Relaxed surfaces of WNi6O9 (R-3)

Miller indices refer to the conventional cell with roughly a = 5.1 Å, c = 20.9 Å. A slab's termination, or an adsorbate's site, needn't be the most stable one. Unless it was free, the lattice is the bulk crystal's, which may come from another functional.

A (2-1-16) slab with O2H added as an adsorbate (1 H, 24 Ni, 38 O and 4 W atoms, net moment 0.5 μB), relaxed in r2SCAN+U with the first 16 atoms held:
67
Lattice="8.9023 0 0 2.9674 8.7135 0 0 0 21.2437" pbc="T T F"
O 1.673 1.018 6.055
O 4.274 1.045 6.076
Ni 5.863 2.511 6.221
Ni 8.952 2.49 6.233
O 7.406 4.015 6.22
Ni 8.923 5.429 6.235
O 4.675 7.02 6.229
O 7.207 7.033 6.222
O 1.473 3.881 6.299
O 4.458 3.993 6.267
Ni 2.938 5.448 6.257
Ni 5.939 5.426 6.279
O 10.374 6.624 6.251
O 7.4 1.224 6.397
Ni 2.973 2.581 6.425
W 5.943 8.495 6.494
O 6.043 2.523 8.233
O 8.759 2.516 8.246
Ni 10.384 6.901 8.204
W 7.403 1.099 8.263
Ni 1.411 3.945 8.345
Ni 4.513 3.982 8.342
O 2.995 5.481 8.319
O 8.87 5.463 8.33
Ni 4.362 6.976 8.315
Ni 7.497 6.974 8.323
O 5.93 8.416 8.298
O 9.018 8.448 8.344
O 11.739 8.459 8.346
Ni 7.402 4.026 8.39
O 5.936 5.535 8.352
O 2.975 2.646 8.475
O 7.399 1.14 10.233
O 1.613 4.039 10.363
O 4.312 4.05 10.37
Ni 5.881 5.496 10.442
Ni 8.954 5.504 10.44
O 4.455 7.029 10.384
O 7.402 7.024 10.358
O 10.373 7.018 10.397
Ni 3.019 8.545 10.381
Ni 5.935 8.476 10.432
Ni 8.83 8.52 10.384
O 1.608 1.268 10.484
O 4.328 1.268 10.494
W 2.969 2.686 10.471
Ni 2.953 5.598 10.489
O 7.422 4.187 10.577
Ni 7.406 1.229 12.277
O 2.964 2.578 12.333
O 8.747 5.604 12.445
O 2.961 5.887 12.443
Ni 7.402 7.086 12.45
O 2.956 8.562 12.429
Ni 1.399 1.307 12.495
Ni 4.523 1.302 12.501
W 7.403 4.038 12.518
O 6.059 5.573 12.463
Ni 10.342 7.042 12.454
Ni 4.475 7.06 12.476
O 5.916 8.51 12.513
O 8.897 8.529 12.452
O 6.074 2.739 12.606
O 8.735 2.756 12.604
O 7.431 4.334 14.447
O 8.712 4.385 15.091
H 8.415 4.582 15.99

A (2-1-16) slab with O2H added as an adsorbate (1 H, 24 Ni, 38 O and 4 W atoms, net moment 1 μB), relaxed in r2SCAN+U with the first 16 atoms held:
67
Lattice="8.9023 0 0 2.9674 8.7135 0 0 0 21.2437" pbc="T T F"
O 1.673 1.018 6.055
O 4.274 1.045 6.076
Ni 5.863 2.511 6.221
Ni 8.952 2.49 6.233
O 7.406 4.015 6.22
Ni 8.923 5.429 6.235
O 4.675 7.02 6.229
O 7.207 7.033 6.222
O 1.473 3.881 6.299
O 4.458 3.993 6.267
Ni 2.938 5.448 6.257
Ni 5.939 5.426 6.279
O 10.374 6.624 6.251
O 7.4 1.224 6.397
Ni 2.973 2.581 6.425
W 5.943 8.495 6.494
O 6.043 2.523 8.234
O 8.76 2.518 8.248
Ni 10.382 6.901 8.201
W 7.407 1.097 8.262
Ni 1.411 3.948 8.345
Ni 4.515 3.983 8.339
O 2.997 5.479 8.328
O 5.939 5.535 8.345
O 8.865 5.456 8.344
Ni 4.362 6.977 8.313
Ni 7.502 6.976 8.318
O 5.934 8.417 8.299
O 9.017 8.453 8.343
Ni 7.399 4.025 8.378
O 11.739 8.46 8.354
O 2.976 2.643 8.48
O 7.405 1.14 10.24
O 1.614 4.04 10.371
O 4.309 4.049 10.371
Ni 5.881 5.5 10.426
Ni 8.952 5.501 10.436
O 4.465 7.034 10.375
O 7.42 7.022 10.358
O 10.355 7.012 10.399
Ni 3.018 8.531 10.396
Ni 5.941 8.473 10.422
Ni 8.843 8.52 10.379
O 1.614 1.267 10.484
O 4.336 1.268 10.493
W 2.97 2.678 10.465
Ni 2.956 5.591 10.484
O 7.404 4.18 10.59
Ni 7.424 1.227 12.29
O 2.979 2.574 12.337
O 6.064 5.606 12.419
O 2.974 5.963 12.384
Ni 7.407 7.091 12.444
O 2.963 8.575 12.44
Ni 1.418 1.286 12.496
Ni 4.537 1.304 12.494
W 7.464 4.036 12.52
O 8.761 5.587 12.483
Ni 4.55 7.015 12.5
Ni 10.308 7.033 12.476
O 5.925 8.512 12.503
O 8.907 8.532 12.455
O 6.096 2.749 12.631
O 8.78 2.75 12.621
H 5.424 3.952 14.342
O 7.265 4.344 14.423
O 5.972 4.406 15.009

A (2-1-16) slab with O2H added as an adsorbate (1 H, 24 Ni, 38 O and 4 W atoms, net moment 0.5 μB), relaxed in r2SCAN+U with the first 16 atoms held:
67
Lattice="8.9023 0 0 2.9674 8.7135 0 0 0 21.2437" pbc="T T F"
O 1.673 1.018 6.055
O 4.274 1.045 6.076
Ni 5.863 2.511 6.221
Ni 8.952 2.49 6.233
O 7.406 4.015 6.22
Ni 8.923 5.429 6.235
O 4.675 7.02 6.229
O 7.207 7.033 6.222
O 1.473 3.881 6.299
O 4.458 3.993 6.267
Ni 2.938 5.448 6.257
Ni 5.939 5.426 6.279
O 10.374 6.624 6.251
O 7.4 1.224 6.397
Ni 2.973 2.581 6.425
W 5.943 8.495 6.494
O 6.043 2.523 8.232
O 8.761 2.518 8.246
Ni 10.386 6.901 8.204
W 7.404 1.1 8.264
Ni 1.413 3.945 8.348
Ni 4.514 3.983 8.34
O 2.995 5.482 8.319
O 5.937 5.537 8.345
O 8.872 5.462 8.336
Ni 4.362 6.977 8.314
Ni 7.502 6.976 8.322
O 5.933 8.417 8.298
O 9.021 8.448 8.345
O 11.74 8.46 8.346
Ni 7.401 4.026 8.39
O 2.978 2.647 8.476
O 7.405 1.143 10.236
O 1.616 4.04 10.368
O 4.313 4.052 10.367
Ni 5.882 5.502 10.431
Ni 8.956 5.501 10.441
O 4.456 7.037 10.379
O 7.423 7.023 10.358
O 10.373 7.012 10.402
Ni 3.027 8.548 10.382
Ni 5.945 8.475 10.43
Ni 8.84 8.522 10.386
O 1.619 1.267 10.485
O 4.337 1.27 10.493
W 2.977 2.685 10.473
Ni 2.958 5.6 10.491
O 7.411 4.185 10.572
Ni 7.418 1.232 12.286
O 2.983 2.579 12.337
O 6.063 5.596 12.418
O 2.972 5.885 12.446
O 2.967 8.559 12.426
Ni 1.421 1.295 12.498
Ni 4.538 1.296 12.5
W 7.466 4.041 12.514
O 8.76 5.578 12.477
Ni 4.496 7.048 12.478
Ni 7.407 7.086 12.453
Ni 10.367 7.057 12.457
O 5.93 8.512 12.504
O 8.91 8.525 12.452
O 8.777 2.743 12.61
O 6.096 2.752 12.614
H 5.411 4.031 14.312
O 7.272 4.328 14.416
O 5.984 4.412 15.006

A (2-1-16) slab with O2H added as an adsorbate (1 H, 24 Ni, 38 O and 4 W atoms, net moment 1 μB), relaxed in r2SCAN+U with the first 16 atoms held:
67
Lattice="8.9023 0 0 2.9674 8.7135 0 0 0 21.2437" pbc="T T F"
O 1.673 1.018 6.055
O 4.274 1.045 6.076
Ni 5.863 2.511 6.221
Ni 8.952 2.49 6.233
O 7.406 4.015 6.22
Ni 8.923 5.429 6.235
O 4.675 7.02 6.229
O 7.207 7.033 6.222
O 1.473 3.881 6.299
O 4.458 3.993 6.267
Ni 2.938 5.448 6.257
Ni 5.939 5.426 6.279
O 10.374 6.624 6.251
O 7.4 1.224 6.397
Ni 2.973 2.581 6.425
W 5.943 8.495 6.494
O 6.044 2.53 8.234
O 8.758 2.523 8.248
Ni 10.383 6.905 8.199
W 7.404 1.098 8.265
Ni 1.413 3.946 8.343
Ni 4.513 3.982 8.34
O 2.998 5.481 8.326
O 5.941 5.535 8.344
O 8.863 5.459 8.334
Ni 4.361 6.983 8.31
Ni 7.5 6.983 8.322
O 5.932 8.42 8.299
O 9.016 8.458 8.346
Ni 7.401 4.028 8.359
O 11.74 8.466 8.35
O 2.978 2.641 8.483
O 7.403 1.144 10.243
O 1.617 4.039 10.366
O 4.311 4.05 10.371
Ni 5.882 5.513 10.414
Ni 8.953 5.514 10.412
O 4.464 7.038 10.368
O 7.41 7.032 10.363
O 10.363 7.023 10.385
Ni 3.018 8.537 10.393
Ni 5.945 8.475 10.439
Ni 8.838 8.519 10.391
O 1.614 1.268 10.493
O 4.339 1.271 10.511
W 2.972 2.681 10.473
Ni 2.955 5.594 10.478
O 7.41 4.179 10.617
Ni 7.423 1.212 12.302
O 2.973 2.574 12.342
O 6.037 5.582 12.399
O 8.781 5.581 12.401
O 2.968 5.963 12.377
O 2.97 8.57 12.442
Ni 1.409 1.294 12.504
Ni 4.535 1.299 12.514
W 7.424 4.047 12.513
Ni 4.536 7.03 12.476
Ni 7.41 7.048 12.524
Ni 10.291 7.015 12.463
O 5.919 8.51 12.529
O 8.907 8.524 12.466
O 6.118 2.736 12.697
O 8.734 2.748 12.679
O 7.408 4.626 14.411
O 7.473 6.047 14.651
H 6.661 6.161 15.165

A (2-1-16) slab with O2H added as an adsorbate (1 H, 24 Ni, 38 O and 4 W atoms, net moment 0.5 μB), relaxed in r2SCAN+U with the first 16 atoms held:
67
Lattice="8.9023 0 0 2.9674 8.7135 0 0 0 21.2437" pbc="T T F"
O 1.673 1.018 6.055
O 4.274 1.045 6.076
Ni 5.863 2.511 6.221
Ni 8.952 2.49 6.233
O 7.406 4.015 6.22
Ni 8.923 5.429 6.235
O 4.675 7.02 6.229
O 7.207 7.033 6.222
O 1.473 3.881 6.299
O 4.458 3.993 6.267
Ni 2.938 5.448 6.257
Ni 5.939 5.426 6.279
O 10.374 6.624 6.251
O 7.4 1.224 6.397
Ni 2.973 2.581 6.425
W 5.943 8.495 6.494
O 6.044 2.528 8.233
O 8.758 2.522 8.246
Ni 10.387 6.903 8.201
W 7.402 1.099 8.266
Ni 1.415 3.94 8.346
Ni 4.512 3.98 8.341
O 2.996 5.481 8.318
O 5.94 5.534 8.344
O 8.868 5.461 8.327
Ni 4.362 6.98 8.31
Ni 7.499 6.982 8.325
O 5.93 8.419 8.298
O 9.019 8.452 8.348
O 11.741 8.464 8.343
Ni 7.402 4.028 8.368
O 2.979 2.641 8.481
O 7.402 1.144 10.239
O 1.618 4.034 10.364
O 4.314 4.047 10.369
Ni 5.883 5.511 10.418
Ni 8.958 5.514 10.417
O 4.454 7.037 10.372
O 7.413 7.029 10.36
O 10.382 7.021 10.388
Ni 5.948 8.471 10.448
Ni 8.833 8.517 10.397
Ni 3.025 8.55 10.379
O 1.617 1.263 10.496
O 4.339 1.267 10.511
W 2.976 2.683 10.481
Ni 2.956 5.596 10.482
O 7.414 4.179 10.602
Ni 7.415 1.212 12.298
O 2.976 2.571 12.343
O 6.037 5.567 12.396
O 8.786 5.572 12.395
O 2.967 5.882 12.438
Ni 10.35 7.038 12.444
O 2.967 8.549 12.427
Ni 1.412 1.292 12.507
Ni 4.534 1.284 12.518
W 7.426 4.05 12.508
Ni 7.411 7.036 12.538
Ni 4.48 7.052 12.456
O 5.919 8.499 12.531
O 8.906 8.515 12.463
O 6.119 2.731 12.687
O 8.731 2.738 12.675
O 7.413 4.624 14.406
O 7.45 6.046 14.643
H 6.607 6.156 15.105

A (2-1-16) slab (24 Ni, 36 O and 4 W atoms), relaxed in r2SCAN+U with the first 16 atoms held:
64
Lattice="8.9023 0 0 2.9674 8.7135 0 0 0 21.2437" pbc="T T F"
O 1.673 1.018 6.055
O 4.274 1.045 6.076
Ni 5.863 2.511 6.221
Ni 8.952 2.49 6.233
O 7.406 4.015 6.22
Ni 8.923 5.429 6.235
O 4.675 7.02 6.229
O 7.207 7.033 6.222
O 1.473 3.881 6.299
O 4.458 3.993 6.267
Ni 2.938 5.448 6.257
Ni 5.939 5.426 6.279
O 10.374 6.624 6.251
O 7.4 1.224 6.397
Ni 2.973 2.581 6.425
W 5.943 8.495 6.494
O 6.042 2.526 8.228
O 8.757 2.516 8.244
Ni 10.39 6.897 8.197
W 7.4 1.091 8.259
Ni 1.423 3.952 8.346
Ni 4.507 3.986 8.343
Ni 7.403 4.024 8.303
O 3.004 5.471 8.334
Ni 4.353 6.979 8.317
Ni 7.503 6.978 8.323
O 5.938 8.413 8.301
O 5.939 5.539 8.359
O 8.865 5.458 8.359
O 9.011 8.454 8.358
O 11.74 8.465 8.362
O 2.98 2.643 8.494
O 7.398 1.144 10.249
O 1.606 4.036 10.381
O 4.335 4.048 10.386
O 7.407 4.087 10.443
Ni 5.843 5.524 10.421
Ni 8.993 5.522 10.427
O 4.481 7.043 10.385
O 7.407 6.962 10.385
O 10.342 7.031 10.41
Ni 5.943 8.477 10.441
Ni 8.839 8.516 10.401
Ni 3.021 8.55 10.397
O 1.621 1.272 10.499
O 4.336 1.263 10.515
W 2.978 2.697 10.484
Ni 2.956 5.604 10.548
W 7.402 4.005 12.25
Ni 7.404 1.206 12.318
O 2.976 2.565 12.346
O 2.971 8.621 12.443
Ni 1.422 1.302 12.509
Ni 4.514 1.275 12.523
O 6.139 5.467 12.523
O 8.67 5.48 12.514
O 2.972 5.878 12.495
Ni 4.422 7.074 12.509
Ni 7.406 7.074 12.466
Ni 10.409 7.055 12.486
O 5.94 8.486 12.524
O 8.887 8.507 12.477
O 6.103 2.742 12.668
O 8.705 2.769 12.688
